Relaxed surfaces of BaGe2Pt3 (P6/mmm)

Miller indices refer to the conventional cell with roughly a = 6.0 Å, c = 3.8 Å. A slab's termination, or an adsorbate's site, needn't be the most stable one. Unless it was free, the lattice is the bulk crystal's, which may come from another functional.

A (10-11) slab (10 Ba, 20 Ge and 30 Pt atoms), relaxed in r2SCAN:
60
Lattice="7.1048 0 0 2 10.9093 0 0 0 31.0757" pbc="T T F"
Ge 0.656 3.559 8.348
Ge 5.812 9.241 8.32
Ba 4.817 5.776 8.477
Pt 5.507 2.713 8.607
Ba 0.398 0.041 8.896
Pt 2.844 2.93 9.416
Pt 3.992 0.506 9.481
Pt 7.531 7.895 9.483
Pt 1.551 5.455 9.602
Pt 4.507 8.947 10.363
Ge 2.626 7.471 10.615
Ge 4.963 2.572 10.935
Pt 7.483 3.066 10.908
Ge 6.949 9.708 11.018
Ge 2.445 4.44 11.606
Pt 6.163 0.78 12.137
Ba 2.375 0.94 12.304
Ba 6.604 6.42 12.25
Pt 2.207 9.157 12.392
Pt 4.457 3.925 12.947
Pt 3.181 6.541 12.971
Ge 6.715 2.942 13.353
Pt 6.662 9.66 13.528
Ge 4.307 8.777 13.62
Pt 1.712 4.119 13.969
Ge 8.798 10.647 14.463
Ge 3.852 5.167 15.095
Pt 6.26 4.62 15.257
Pt 0.448 1.872 15.538
Ba 4 1.872 15.538
Ba 1.448 7.326 15.538
Pt 5 7.326 15.538
Pt 3.74 10.032 15.819
Ge 6.149 9.486 15.981
Ge 1.202 4.005 16.613
Pt 8.289 10.534 17.107
Pt 3.338 4.993 17.548
Ge 5.694 5.876 17.456
Ge 1.286 0.801 17.723
Pt 6.82 8.111 18.105
Pt 5.544 10.728 18.129
Pt 7.793 5.496 18.684
Ba 5.625 2.803 18.771
Ba 3.396 8.233 18.825
Pt 1.837 2.963 18.938
Ge 7.555 10.213 19.469
Ge 3.037 1.172 20.14
Ge 3.051 4.945 20.057
Pt 0.517 0.677 20.167
Ge 7.374 7.182 20.46
Pt 5.493 5.706 20.713
Pt 8.449 9.198 21.473
Pt 4.008 3.238 21.595
Pt 2.469 6.758 21.592
Pt 5.156 0.814 21.66
Ba 7.603 3.703 22.18
Pt 2.494 1.031 22.468
Ba 5.184 8.877 22.599
Ge 0.24 0.184 22.727
Ge 4.188 5.411 22.756

A (10-11) slab (5 Ba, 10 Ge and 15 Pt atoms), relaxed in r2SCAN with the first 12 atoms held:
30
Lattice="6.0223 0 0 3.0111 6.4351 0 0 0 30.5665" pbc="T T F"
Ba 6.022 2.208 12.483
Pt 4.517 5.426 12.483
Pt 7.528 5.426 12.483
Ge 3.011 0.799 13.501
Pt 3.011 3.312 14.01
Ge 3.011 5.825 14.519
Pt 1.506 1.199 15.538
Pt 4.517 1.199 15.538
Ba 6.022 4.416 15.538
Ge 3.011 3.007 16.556
Pt 3.011 5.52 17.065
Ge 6.022 1.598 17.575
Pt 6.022 5.698 8.292
Ge 3.011 1.695 8.424
Ba 3.011 6.416 8.875
Pt 4.641 3.239 9.459
Pt 7.404 3.239 9.459
Ge 6.022 5.114 10.566
Pt 3.011 1.245 11.094
Ge 3.011 3.708 11.363
Ba 3.011 0.189 18.617
Pt 4.52 3.223 18.691
Pt 7.524 3.223 18.691
Ge 3.011 5.1 19.506
Pt 6.022 1.282 20.546
Ge 6.022 3.628 20.735
Pt 4.609 5.507 21.353
Pt 7.436 5.507 21.353
Ba 3.011 2.326 22.039
Ge 6.022 0.3 22.789

A (11-21) slab (10 Ba, 20 Ge and 30 Pt atoms), relaxed in r2SCAN:
60
Lattice="7.1048 0 0 1.1046 14.1666 0 0 0 27.5634" pbc="T T F"
Ba 5.282 2.236 8.528
Ba 5.322 9.771 8.605
Pt 1.803 13.612 8.639
Ge 3.518 6.637 8.738
Ge 1.327 11.24 8.818
Ge 0.812 4.392 8.878
Ge 4.14 14.002 9.104
Pt 2.382 8.961 9.163
Pt 1.645 2.009 9.261
Pt 6.309 12.79 9.308
Pt 5.617 5.353 9.454
Pt 2.901 4.703 10.344
Pt 3.317 11.947 10.419
Ba 7.645 7.164 11.015
Pt 4 7.422 11.02
Pt 7.351 3.699 11.186
Pt 7.824 10.905 11.227
Ge 3.087 9.654 11.449
Ge 2.521 2.477 11.521
Ge 5.553 11.9 11.493
Ba 7.062 0.195 11.569
Pt 3.588 0.256 11.583
Ge 5.021 4.269 11.603
Pt 5.496 9.524 12.535
Pt 5.071 2.294 13.192
Ge 4.994 7.126 13.29
Ge 7.804 9.76 13.532
Pt 2.88 8.364 13.719
Pt 2.225 1.478 13.844
Ba 2.552 4.921 13.782
Pt 6.105 4.921 13.782
Ba 3.105 12.004 13.782
Pt 6.657 12.004 13.782
Ge 4.406 0.082 14.031
Ge 7.216 2.717 14.273
Pt 7.138 7.549 14.372
Pt 6.713 0.318 15.029
Ge 7.188 5.574 15.961
Ge 2.584 7.365 16.042
Pt 1.516 9.587 15.981
Ba 5.147 9.648 15.994
Ge 2.018 0.188 16.114
Ge 7.761 12.109 16.071
Pt 5.49 13.104 16.337
Pt 4.858 6.143 16.378
Pt 1.105 2.421 16.544
Ba 4.564 2.678 16.549
Pt 2.893 12.062 17.145
Pt 2.204 5.139 17.22
Pt 6.592 4.489 18.109
Pt 3.46 7.834 18.302
Pt 7.005 11.219 18.255
Pt 2.723 0.882 18.401
Ge 2.07 10.007 18.459
Ge 4.293 5.45 18.686
Ge 4.882 12.769 18.746
Ge 1.586 3.206 18.826
Pt 4.407 10.397 18.924
Ba 6.887 0.072 18.958
Ba 6.928 7.607 19.036
